Relaxed surfaces of HgVO3 (P-1)

Miller indices refer to the conventional cell with roughly a = 3.6 Å, b = 4.9 Å, c = 8.6 Å, alpha = 93.7°, beta = 101.5°, gamma = 91.3°. A slab's termination, or an adsorbate's site, needn't be the most stable one. Unless it was free, the lattice is the bulk crystal's, which may come from another functional.

A (011) slab (8 Hg, 24 O and 8 V atoms), relaxed in r2SCAN+rVV10:
40
Lattice="3.5654 0 0 1.9355 9.8044 0 0 0 31.5606" pbc="T T F"
O 2.719 3.447 7.447
O 2.799 5.965 8.313
V 2.74 4.289 8.773
Hg 4.101 7.319 9.191
O 0.975 4.233 9.429
Hg 5.342 9.321 10.175
O 2.77 2.936 10.268
V 1.002 2.836 10.821
O 0.976 1.109 10.961
O 2.718 5.917 11.329
O 1.004 3.414 12.325
O 2.788 8.336 12.361
V 2.73 6.648 12.75
Hg 2.013 0.034 13.322
O 4.525 6.573 13.35
Hg 3.32 2.053 14.197
O 2.748 5.309 14.235
V 4.547 5.227 14.839
O 0.909 3.545 15.194
O 2.748 8.308 15.282
O 4.558 5.935 16.278
O 0.896 0.893 16.367
V 2.759 9.016 16.722
O 4.558 8.934 17.325
Hg 2.051 2.385 17.363
Hg 3.357 4.404 18.239
O 2.781 7.67 18.211
V 4.576 7.595 18.811
O 0.801 1.024 19.236
O 4.519 5.906 19.2
O 4.588 8.325 20.232
O 0.829 3.329 20.6
V 0.803 1.603 20.739
O 2.6 1.502 21.293
Hg 1.964 4.922 21.385
O 0.831 0.205 22.131
Hg 3.205 6.923 22.37
V 2.63 0.149 22.788
O 4.507 8.278 23.247
O 2.652 0.991 24.113

A (-111) slab (10 Hg, 30 O and 10 V atoms), relaxed in r2SCAN+rVV10:
50
Lattice="5.8878 0 0 0.7535 8.5738 0 0 0 27.4002" pbc="T T F"
O 3.543 0.335 7.245
O 4.478 5.895 7.229
O 0.323 0.996 7.43
Hg 6.178 4.725 7.621
Hg 2.489 3.492 8.025
V 4.029 7.355 8.03
O 4.455 2.773 8.244
V 4.899 1.081 8.302
O 2.573 7.154 8.736
O 5.3 7.75 9.178
O 2.531 1.493 10.034
O 5.647 1.075 10.077
Hg 2.606 5.453 10.689
O 0.885 3.375 10.843
Hg 4.825 4.208 10.837
V 6.03 7.907 10.918
V 1.286 1.71 11.019
O 0.667 6.273 10.967
O 4.741 7.979 11.874
O 1.575 8.556 11.895
O 2.02 1.787 12.759
O 4.75 2.322 12.802
V 1.53 0.048 13.643
O 3.008 4.093 13.64
Hg 1.062 4.955 13.714
Hg 4.687 6.112 13.687
V 3.465 2.445 13.758
O 2.741 6.974 13.76
O 0.246 0.171 14.599
O 2.976 0.706 14.642
O 4.174 2.511 15.506
O 1.009 3.088 15.527
V 3.71 0.783 16.381
O 5.082 4.795 16.433
V 5.607 3.161 16.482
Hg 0.924 6.86 16.563
O 4.864 7.692 16.557
Hg 3.144 5.614 16.711
O 5.236 1.418 17.323
O 2.464 1 17.366
O 0.449 3.317 18.222
O 3.176 3.913 18.664
V 5.985 1.412 19.098
O 1.294 8.294 19.156
V 1.72 3.713 19.371
Hg 3.26 7.575 19.376
Hg 5.459 6.343 19.779
O 4.673 1.497 19.971
O 1.453 2.158 20.155
O 1.271 5.172 20.171

A (1-10) slab (8 Hg, 24 O and 8 V atoms), relaxed in r2SCAN+rVV10:
40
Lattice="5.8878 0 0 -1.4233 8.5401 0 0 0 26.4586" pbc="T T F"
O 4.447 1.704 7.577
O 2.091 2.861 8.225
O 1.067 8.33 8.202
V 3.072 1.452 8.371
Hg 0.206 3.657 8.62
Hg 3.951 4.999 8.98
O 2.144 6.021 9.217
V 1.614 7.55 9.777
O 3.482 1.104 10.072
O 0.385 1.427 10.272
O 0.319 7.237 10.666
O 3.091 7.722 10.989
V 5.034 1.076 11.221
Hg 2.583 3.348 11.722
Hg 0.365 4.608 11.75
O 4.285 5.412 11.801
O 4.57 2.581 11.93
V 3.793 6.898 12.513
O 5.725 0.285 12.731
O 2.586 0.723 13.054
O 2.521 6.518 13.404
O -0.618 6.955 13.728
V 1.314 0.343 13.946
O 0.537 4.66 14.529
O 0.822 1.828 14.658
Hg 4.742 2.633 14.709
Hg 2.524 3.892 14.736
V 0.072 6.165 15.237
O 0.592 8.059 15.469
O 4.788 0.004 15.792
O 4.722 5.813 16.187
O 1.625 6.137 16.387
V 2.07 8.231 16.681
O 2.963 1.22 17.241
Hg 1.156 2.242 17.479
Hg 4.901 3.583 17.839
V 2.035 5.789 18.088
O 3.016 4.379 18.233
O 2.617 7.451 18.257
O 0.66 5.537 18.882
